Relaxed point defects in NbZr2Hf2C4N (C2/m)

Each is one defect in a periodic cell, named by the atoms that it adds and removes. Nearby atoms may have rearranged, and its site needn't be the most stable one. Unless it was free, the lattice is the bulk crystal's, which may come from another functional.

Cu in place of one Hf atom (C32CuHf15N8Nb8Zr16), relaxed in r2SCAN:
80
Lattice="3.9219 -6.52 -6.9494 -3.9219 -6.52 6.9494 -2.9735 0 -13.8958" pbc="T T T"
N -1.006 -9.766 -17.379
N -1.006 -3.274 -17.379
N -0.935 -6.52 -17.235
Hf -0.012 -6.52 -15.252
C -1.511 -8.148 -14.573
C -1.511 -4.892 -14.573
Nb -2.952 -9.764 -13.903
Nb -2.961 -6.52 -13.914
Nb -2.952 -3.276 -13.903
C 0.999 -6.52 -13.201
Hf -0.492 -8.146 -12.519
Hf -0.492 -4.894 -12.519
C -1.977 -9.781 -11.848
C -1.974 -6.52 -11.837
C -1.977 -3.259 -11.848
Zr -3.474 -11.442 -11.152
Zr -3.474 -1.598 -11.152
Zr -3.441 -8.159 -11.144
Zr 1.974 -6.52 -11.113
Zr -3.441 -4.882 -11.144
N 0.478 -8.151 -10.424
N -4.931 -6.52 -10.424
N 0.478 -4.889 -10.424
Zr -1.016 -9.782 -9.707
Zr -1.026 -6.52 -9.716
Zr -1.016 -3.259 -9.707
C -2.459 -11.409 -8.989
C -2.481 -8.155 -9.003
C 2.933 -6.52 -8.98
C -2.481 -4.885 -9.003
C -2.459 -1.631 -8.989
Hf -3.953 -9.79 -8.326
Hf 1.46 -8.13 -8.271
Hf -3.963 -6.52 -8.321
Hf 1.46 -4.91 -8.271
Hf -3.953 -3.25 -8.326
C -0.082 -6.52 -7.689
C -0.026 -9.769 -7.618
C -5.43 -8.159 -7.628
C -5.43 -4.881 -7.628
C -0.026 -3.271 -7.618
Nb -1.473 -11.41 -6.932
Nb -1.468 -8.149 -6.938
Nb 3.889 -6.52 -6.934
Nb -1.468 -4.891 -6.938
Nb -1.473 -1.63 -6.932
C -2.934 -9.785 -6.268
C 2.547 -8.19 -6.296
C -2.938 -6.52 -6.27
C 2.547 -4.85 -6.296
C -2.934 -3.255 -6.268
Cu 0.37 -6.52 -5.73
Hf 1.001 -9.74 -5.576
Hf -4.423 -8.152 -5.577
Hf -4.423 -4.888 -5.577
Hf 1.001 -3.3 -5.576
C -0.49 -11.41 -4.897
C -0.535 -8.191 -4.89
C -5.904 -6.52 -4.897
C -0.535 -4.85 -4.89
C -0.49 -1.63 -4.897
Zr -1.952 -9.779 -4.177
Zr -1.941 -6.52 -4.183
Zr -1.952 -3.261 -4.177
N -3.448 -8.151 -3.469
N -3.448 -4.89 -3.469
Zr 0.473 -11.401 -2.759
Zr 0.502 -8.116 -2.799
Zr -4.939 -6.52 -2.762
Zr 0.502 -4.924 -2.799
Zr 0.473 -1.639 -2.759
C -0.979 -9.777 -2.05
C -0.977 -6.52 -2.061
C -0.979 -3.263 -2.05
Hf -2.458 -8.155 -1.368
Hf -2.458 -4.885 -1.368
C -3.945 -6.52 -0.67
C -1.448 -8.153 0.677
C -1.448 -4.887 0.677
Hf -2.922 -6.52 1.378

Cu in place of one Zr atom (C32CuHf16N8Nb8Zr15), relaxed in r2SCAN:
80
Lattice="3.9219 -6.52 -6.9494 -3.9219 -6.52 6.9494 -2.9735 0 -13.8958" pbc="T T T"
N -1.002 -6.52 -17.369
Hf -0.044 -6.52 -15.271
C -1.531 -8.151 -14.572
C -1.531 -4.889 -14.572
Nb -2.969 -9.791 -13.891
Nb -2.969 -3.249 -13.891
C 0.981 -6.52 -13.227
Hf -0.493 -8.155 -12.523
Hf -0.493 -4.885 -12.523
C -1.976 -9.794 -11.847
C -1.983 -6.52 -11.847
C -1.976 -3.246 -11.847
Zr 1.977 -6.52 -11.157
Zr -3.401 -11.442 -11.119
Zr -3.435 -8.161 -11.13
Zr -3.435 -4.879 -11.13
Zr -3.401 -1.598 -11.119
N -4.929 -9.78 -10.423
N 0.479 -8.142 -10.431
N 0.479 -4.898 -10.431
N -4.929 -3.26 -10.423
Zr -1.002 -9.836 -9.722
Zr -1.015 -6.52 -9.713
Zr -1.002 -3.204 -9.722
C -2.518 -11.367 -8.97
C -2.467 -8.152 -9.001
C 2.937 -6.52 -9.004
C -2.467 -4.888 -9.001
C -2.518 -1.673 -8.97
Hf -3.962 -9.778 -8.316
Hf 1.445 -8.155 -8.335
Hf -3.959 -6.52 -8.311
Hf 1.445 -4.885 -8.335
Hf -3.962 -3.263 -8.316
C -0.031 -9.793 -7.638
C -5.435 -8.153 -7.63
C -0.034 -6.52 -7.632
C -5.435 -4.887 -7.63
C -0.031 -3.247 -7.638
Nb -1.478 -11.426 -6.99
Nb -1.49 -8.155 -6.95
Nb 3.913 -6.52 -6.951
Nb -1.49 -4.885 -6.95
Nb -1.478 -1.614 -6.99
C -2.935 -9.775 -6.274
C 2.474 -8.149 -6.274
C -2.939 -6.52 -6.267
C 2.474 -4.891 -6.274
C -2.935 -3.266 -6.274
Hf 0.996 -9.782 -5.588
Hf 0.991 -6.52 -5.577
Hf 0.996 -3.258 -5.588
Hf -4.415 -8.129 -5.541
Hf -4.415 -4.911 -5.541
C -5.926 -6.52 -4.98
C -0.479 -11.418 -4.902
C -0.489 -8.151 -4.908
C -0.489 -4.889 -4.908
C -0.479 -1.622 -4.902
Zr -1.938 -9.791 -4.2
Zr -2.006 -6.52 -4.166
Zr -1.938 -3.249 -4.2
N -3.363 -8.235 -3.525
N -3.363 -4.805 -3.525
Zr 0.475 -11.412 -2.767
Zr 0.468 -8.154 -2.771
Zr 0.468 -4.886 -2.771
Zr 0.475 -1.628 -2.767
Cu -5.293 -6.52 -2.265
C -0.984 -9.783 -2.056
C -1.001 -6.52 -2.056
C -0.984 -3.257 -2.056
Hf -2.503 -8.137 -1.414
Hf -2.503 -4.903 -1.414
C -3.953 -6.52 -0.662
Nb -0.015 -6.52 -0.013
C -1.447 -8.152 0.668
C -1.447 -4.889 0.668
Hf -2.922 -6.52 1.362
N -1.958 -6.52 3.459

Cu in place of one Nb atom (C32CuHf16N8Nb7Zr16), relaxed in r2SCAN:
80
Lattice="3.9219 -6.52 -6.9494 -3.9219 -6.52 6.9494 -2.9735 0 -13.8958" pbc="T T T"
N -1.008 -3.266 -17.37
Hf -0.031 -6.527 -15.29
C -1.517 -8.142 -14.582
C -1.513 -4.91 -14.583
Cu -2.882 -12.569 -13.713
C 0.986 -6.526 -13.227
Hf -0.504 -8.154 -12.534
Hf -0.506 -4.889 -12.537
C -1.979 -9.78 -11.852
C -1.988 -6.521 -11.852
C -1.982 -3.259 -11.857
Zr -3.428 -11.429 -11.159
Zr -3.427 -1.607 -11.191
Zr -3.448 -8.156 -11.127
Zr 1.939 -6.523 -11.142
Zr -3.449 -4.885 -11.129
N 0.466 -8.156 -10.434
N -4.939 -6.526 -10.405
N 0.465 -4.891 -10.432
Zr -1.004 -9.783 -9.714
Zr -1.011 -6.524 -9.708
Zr -1.01 -3.258 -9.721
C 2.885 -6.526 -9.092
C -2.463 -11.419 -8.999
C -2.47 -8.154 -8.998
C -2.47 -4.894 -8.997
C -2.466 -1.632 -9.001
Hf -3.943 -9.808 -8.34
Hf 1.481 -8.145 -8.292
Hf -3.985 -6.532 -8.315
Hf 1.476 -4.909 -8.299
Hf -3.95 -3.251 -8.337
C -0.035 -9.789 -7.623
C -5.393 -8.246 -7.648
C -0.026 -6.525 -7.62
C -5.382 -4.819 -7.647
C -0.034 -3.262 -7.626
Nb -1.485 -11.421 -6.949
Nb -1.483 -8.162 -6.947
Nb -1.479 -4.891 -6.95
Nb -1.485 -1.631 -6.949
C -2.935 -9.788 -6.274
C 2.42 -8.247 -6.254
C -2.941 -6.524 -6.276
C -2.931 -3.258 -6.274
C 2.417 -4.819 -6.246
Hf 0.973 -9.81 -5.555
Hf -4.448 -8.146 -5.611
Hf 1.018 -6.533 -5.582
Hf -4.429 -4.898 -5.593
Hf 0.983 -3.25 -5.559
C -0.507 -11.42 -4.898
C -0.499 -8.156 -4.898
C -0.498 -4.895 -4.9
C -0.504 -1.633 -4.903
C -5.862 -6.516 -4.827
Zr -1.964 -9.789 -4.18
Zr -1.956 -6.526 -4.19
Zr -1.958 -3.257 -4.178
N -3.436 -8.156 -3.466
N 1.969 -6.525 -3.491
N -3.434 -4.891 -3.468
Zr 0.478 -8.161 -2.77
Zr -4.915 -6.521 -2.767
Zr 0.476 -4.885 -2.767
Zr 0.449 -11.449 -2.721
Zr 0.453 -1.605 -2.711
C -0.988 -9.786 -2.039
C -0.982 -6.523 -2.046
C -0.989 -3.262 -2.042
Hf -2.468 -8.156 -1.364
Hf -2.466 -4.889 -1.362
C -3.958 -6.526 -0.678
Nb 0.001 -9.793 -0.003
Nb 0 -6.511 -0.001
Nb 0.001 -3.223 -0.003
C -1.453 -8.141 0.684
C -1.458 -4.91 0.685
Hf -2.941 -6.526 1.392
N -1.96 -3.264 3.475

Cu in place of one C atom (C31CuHf16N8Nb8Zr16), relaxed in r2SCAN:
80
Lattice="3.9219 -6.52 -6.9494 -3.9219 -6.52 6.9494 -2.9735 0 -13.8958" pbc="T T T"
Hf -0.017 -6.518 -15.258
C -1.52 -8.151 -14.574
C -1.52 -4.886 -14.574
Nb -2.965 -9.769 -13.885
Nb -2.97 -6.518 -13.9
Nb -2.965 -3.267 -13.885
C 0.971 -6.518 -13.21
Hf -0.509 -8.137 -12.51
Hf -0.509 -4.9 -12.51
C -1.976 -9.781 -11.846
C -1.975 -6.518 -11.84
C -1.976 -3.256 -11.846
Zr 1.987 -6.518 -11.162
Zr -3.458 -11.397 -11.128
Zr -3.414 -8.163 -11.131
Zr -3.414 -4.874 -11.131
Zr -3.458 -1.64 -11.128
N -4.925 -9.778 -10.421
N 0.476 -8.143 -10.42
N -4.925 -6.518 -10.413
N 0.476 -4.894 -10.42
N -4.925 -3.259 -10.421
Zr -1.012 -9.791 -9.7
Zr -1.01 -6.518 -9.714
Zr -1.012 -3.246 -9.7
C -2.485 -11.401 -9.003
C -2.473 -8.141 -8.996
C 2.935 -6.518 -9.002
C -2.473 -4.896 -8.996
C -2.485 -1.636 -9.003
Hf -3.976 -9.775 -8.332
Hf 1.443 -8.131 -8.319
Hf -3.959 -6.518 -8.323
Hf 1.443 -4.905 -8.319
Hf -3.976 -3.262 -8.332
C -0.031 -9.763 -7.627
C -5.439 -8.136 -7.625
C -0.029 -6.518 -7.627
C -5.439 -4.9 -7.625
C -0.031 -3.274 -7.627
Nb -1.474 -8.125 -6.958
Nb -1.474 -4.912 -6.958
Nb -1.599 -11.249 -6.9
Nb -6.884 -6.518 -6.94
Nb -1.599 -1.787 -6.901
C -2.957 -9.761 -6.264
C 2.476 -8.144 -6.272
C -2.938 -6.518 -6.272
C 2.476 -4.892 -6.272
C -2.957 -3.275 -6.264
Hf 0.986 -9.786 -5.582
Hf -4.415 -8.16 -5.589
Hf 0.99 -6.518 -5.575
Hf -4.415 -4.876 -5.589
Hf 0.986 -3.251 -5.582
C -0.49 -11.402 -4.89
C -0.485 -8.141 -4.9
C -5.912 -6.518 -4.907
C -0.485 -4.896 -4.9
C -0.49 -1.634 -4.89
Zr -1.952 -9.772 -4.18
Zr -1.954 -6.518 -4.171
Zr -1.952 -3.264 -4.18
N -3.443 -8.15 -3.48
N 1.966 -6.518 -3.484
N -3.443 -4.886 -3.48
Zr -4.978 -6.518 -2.907
Zr 0.488 -8.133 -2.775
Zr 0.488 -4.904 -2.775
Zr 0.462 -11.392 -2.75
Zr 0.462 -1.645 -2.75
C -0.979 -6.518 -2.056
C -0.982 -9.787 -2.049
C -0.982 -3.25 -2.049
Hf -2.374 -8.241 -1.412
Hf -2.373 -4.796 -1.412
Cu -4.019 -6.519 -0.635
C -1.441 -8.152 0.688
C -1.441 -4.884 0.688
Hf -2.828 -6.518 1.521

Cu in place of one N atom (C32CuHf16N7Nb8Zr16), relaxed in r2SCAN:
80
Lattice="3.9219 -6.52 -6.9494 -3.9219 -6.52 6.9494 -2.9735 0 -13.8958" pbc="T T T"
Nb 0.943 -6.52 -20.823
Hf 0.023 -6.52 -15.133
C -1.521 -8.147 -14.557
C -1.521 -4.893 -14.557
C 0.991 -6.52 -13.194
Hf -0.504 -8.161 -12.511
Hf -0.504 -4.879 -12.511
C -1.963 -9.764 -11.848
C -1.984 -6.52 -11.843
C -1.963 -3.276 -11.848
Zr -3.356 -11.304 -11.176
Zr -3.356 -1.736 -11.176
Zr -3.451 -8.133 -11.128
Zr 1.968 -6.52 -11.142
Zr -3.451 -4.907 -11.128
N 0.474 -8.14 -10.423
N 0.474 -4.9 -10.423
Zr -1.007 -9.772 -9.698
Zr -1.02 -6.52 -9.703
Zr -1.007 -3.268 -9.698
C -2.459 -11.398 -8.983
C -2.483 -8.145 -9.001
C 2.932 -6.52 -9.003
C -2.483 -4.895 -9.001
C -2.459 -1.642 -8.983
Hf -3.963 -9.79 -8.327
Hf 1.452 -8.161 -8.334
Hf -3.961 -6.52 -8.313
Hf 1.452 -4.879 -8.334
Hf -3.963 -3.25 -8.327
C -0.042 -6.52 -7.651
C -0.032 -9.781 -7.624
C -5.439 -8.149 -7.626
C -5.439 -4.892 -7.626
C -0.032 -3.259 -7.624
Nb -1.473 -11.399 -6.964
Nb -1.473 -1.641 -6.964
Nb -1.5 -8.161 -6.932
Nb -1.5 -4.879 -6.932
C -2.941 -9.779 -6.272
C 2.469 -8.147 -6.288
C -2.935 -6.52 -6.27
C 2.469 -4.893 -6.288
C -2.941 -3.261 -6.272
Hf 0.925 -6.52 -5.712
Hf 0.99 -9.77 -5.569
Hf -4.404 -8.143 -5.581
Hf -4.404 -4.897 -5.581
Hf 0.99 -3.27 -5.569
C -0.491 -11.415 -4.895
C -0.515 -8.162 -4.913
C -5.884 -6.52 -4.913
C -0.515 -4.878 -4.913
C -0.491 -1.625 -4.895
Zr -1.966 -9.788 -4.198
Zr -1.944 -6.52 -4.175
Zr -1.966 -3.252 -4.198
N -3.448 -8.151 -3.473
Cu 1.961 -6.52 -3.475
N -3.448 -4.889 -3.473
Zr 0.477 -11.427 -2.767
Zr -4.951 -6.52 -2.772
Zr 0.477 -1.613 -2.767
Zr 0.382 -8.256 -2.72
Zr 0.382 -4.784 -2.72
C -1.011 -9.796 -2.048
C -1.012 -6.52 -2.034
C -1.011 -3.244 -2.048
Hf -2.491 -8.143 -1.366
Hf -2.491 -4.897 -1.366
C -3.96 -6.52 -0.676
Nb 0 -9.78 0
Nb 0.005 -6.52 -0.022
Nb 0 -3.26 0
C -1.456 -8.149 0.68
C -1.456 -4.892 0.68
Hf -2.934 -6.52 1.367
N -1.961 -9.745 3.475
N -1.961 -6.52 3.475
N -1.961 -3.296 3.475
